Relaxed surfaces of SiMoTc2 (P4/mmm)

Miller indices refer to the conventional cell with roughly a = 4.3 Å, c = 3.0 Å. A slab's termination, or an adsorbate's site, needn't be the most stable one. Unless it was free, the lattice is the bulk crystal's, which may come from another functional.

A (100) slab (4 Mo, 4 Si and 8 Tc atoms), relaxed in PBEsol with the first 8 atoms held:
16
Lattice="3.0682 0 0 0 4.2313 0 0 0 29.3897" pbc="T T F"
Si 0 0 11.521
Tc 1.534 2.116 11.521
Tc 1.534 0 13.637
Mo 0 2.116 13.637
Si 0 0 15.753
Tc 1.534 2.116 15.753
Tc 1.534 0 17.868
Mo 0 2.116 17.868
Tc 1.534 2.116 7.306
Si 0 0 7.38
Mo 0 2.116 9.332
Tc 1.534 0 9.433
Si 0 0 19.914
Tc 1.534 2.116 20.054
Tc 1.534 0 21.923
Mo 0 2.116 22.176

A (111) slab (7 Mo, 7 Si and 14 Tc atoms), relaxed in PBEsol:
28
Lattice="5.2267 0 0 1.8011 4.9065 0 0 0 27.4326" pbc="T T F"
Mo 1.639 1.144 7.251
Si 5.308 3.706 7.285
Tc 4.304 1.296 7.405
Tc 2.7 3.594 7.405
Mo 6.859 4.789 9.32
Tc 6.043 2.331 9.441
Tc 4.27 4.869 9.441
Si 3.424 2.391 9.52
Si 1.618 1.13 11.582
Tc 4.246 1.124 11.575
Tc 2.518 3.599 11.575
Mo 5.142 3.59 11.585
Mo 3.337 2.33 13.716
Tc 5.95 2.33 13.716
Tc 4.238 4.783 13.716
Si 6.851 4.783 13.716
Mo 1.532 1.07 15.847
Tc 4.156 1.061 15.858
Tc 2.428 3.536 15.858
Si 5.056 3.53 15.85
Si 3.25 2.269 17.912
Tc 5.858 2.329 17.991
Tc 4.205 4.697 17.991
Mo 6.843 4.778 18.113
Tc 3.975 1.066 20.028
Tc 2.37 3.364 20.028
Si 1.367 0.954 20.148
Mo 5.036 3.516 20.182

A (101) slab (6 Mo, 6 Si and 12 Tc atoms), relaxed in PBEsol with the first 8 atoms held:
24
Lattice="4.2313 0 0 0 5.2267 0 0 0 28.2416" pbc="T T F"
Si 0 0.177 12.258
Tc 0 2.79 12.258
Tc 2.116 1.077 13.5
Mo 2.116 3.691 13.5
Si 0 1.978 14.742
Tc 0 4.591 14.742
Mo 2.116 0.265 15.984
Tc 2.116 2.878 15.984
Si 0 1.601 7.423
Tc 0 4.219 7.581
Mo 2.116 0.156 8.344
Tc 2.116 2.701 8.499
Tc 0 0.932 9.838
Si 0 3.608 9.883
Mo 2.116 1.976 10.906
Tc 2.116 4.583 10.988
Si 0 3.77 17.239
Tc 0 1.154 17.273
Mo 2.116 2.034 18.484
Tc 2.116 4.628 18.478
Si 0 0.413 19.819
Tc 0 3.072 19.818
Tc 2.116 1.377 20.803
Mo 2.116 3.994 20.876

A (311) slab (9 Mo, 9 Si and 18 Tc atoms), relaxed in PBEsol:
36
Lattice="5.2267 0 0 -0.1768 8.5693 0 0 0 24.392" pbc="T T F"
Mo 1.351 8.515 7.338
Tc 4.264 0.052 7.546
Si 1.634 4.235 7.464
Tc 4.198 4.402 7.457
Mo 5.146 2.244 8.298
Tc 2.434 2.031 8.445
Tc 2.402 6.543 8.472
Si 5.066 6.462 8.57
Mo 3.325 4.296 9.692
Tc 0.809 0.091 9.766
Si 3.428 0.057 9.839
Tc 0.73 4.335 9.805
Tc 4.242 2.229 10.898
Mo 1.566 6.513 10.917
Si 1.627 2.238 10.964
Tc 4.164 6.477 10.984
Tc 2.525 0.106 12.196
Mo 5.138 0.106 12.196
Tc 2.437 4.391 12.196
Si 5.05 4.391 12.196
Tc 0.709 2.305 13.408
Si 3.246 6.543 13.428
Mo 3.307 2.268 13.475
Tc 0.631 6.552 13.494
Tc 4.241 0.121 14.626
Si 1.621 0.155 14.553
Tc 4.143 4.446 14.587
Mo 1.548 4.485 14.7
Si 5.034 2.32 15.822
Tc 2.471 2.238 15.92
Tc 2.439 6.75 15.947
Mo 4.954 6.538 16.094
Tc 0.785 0.16 16.846
Tc 0.675 4.38 16.935
Si 3.239 4.547 16.928
Mo 3.522 0.267 17.054

A (211) slab (14 Mo, 14 Si and 28 Tc atoms), relaxed in PBEsol:
56
Lattice="5.2267 0 0 -1.9779 13.0512 0 0 0 25.8544" pbc="T T F"
Mo -0.474 12.529 7.359
Tc 2.275 12.522 7.605
Si 1.649 3.669 8.242
Tc 4.225 3.82 8.246
Si 3.303 10.196 8.161
Tc 0.681 10.404 8.221
Mo -0.096 1.557 8.713
Tc 2.426 1.308 8.821
Mo 1.507 7.973 8.838
Tc -1.093 7.966 8.999
Si -0.109 5.686 9.671
Tc 2.457 5.759 9.662
Tc -1.195 12.228 9.772
Si 1.433 12.189 9.881
Mo 3.328 3.338 10.434
Mo -0.341 9.886 10.45
Tc 0.735 3.334 10.545
Tc 2.283 9.847 10.553
Si 1.619 1.052 11.345
Tc 4.241 1.075 11.265
Tc 0.65 7.582 11.276
Si 3.255 7.57 11.326
Mo 1.563 5.242 12.045
Tc 4.172 5.223 12.09
Tc 0.534 11.786 12.179
Mo 3.141 11.779 12.181
Si -0.177 2.929 12.927
Tc 2.437 2.929 12.927
Tc -1.166 9.455 12.927
Si 1.448 9.455 12.927
Mo -0.246 7.13 13.673
Tc 2.361 7.123 13.675
Tc 0.701 0.635 13.765
Mo 3.31 0.617 13.81
Si 3.254 4.806 14.509
Si -0.36 11.34 14.529
Tc 0.633 4.784 14.589
Tc 2.245 11.328 14.578
Tc 4.139 2.524 15.309
Tc 0.613 9.063 15.301
Mo 1.545 2.521 15.42
Mo 3.236 9.024 15.405
Si 1.462 6.721 15.974
Tc 4.09 6.682 16.082
Tc 2.416 0.099 16.193
Si 4.982 0.172 16.183
Tc -1.238 10.944 16.856
Tc 2.447 4.551 17.034
Mo 1.388 10.937 17.017
Mo -0.258 4.302 17.141
Tc 0.648 2.038 17.609
Si 3.224 2.189 17.613
Tc 2.215 8.506 17.633
Si -0.407 8.713 17.694
Tc 0.621 6.387 18.249
Mo 3.369 6.381 18.496
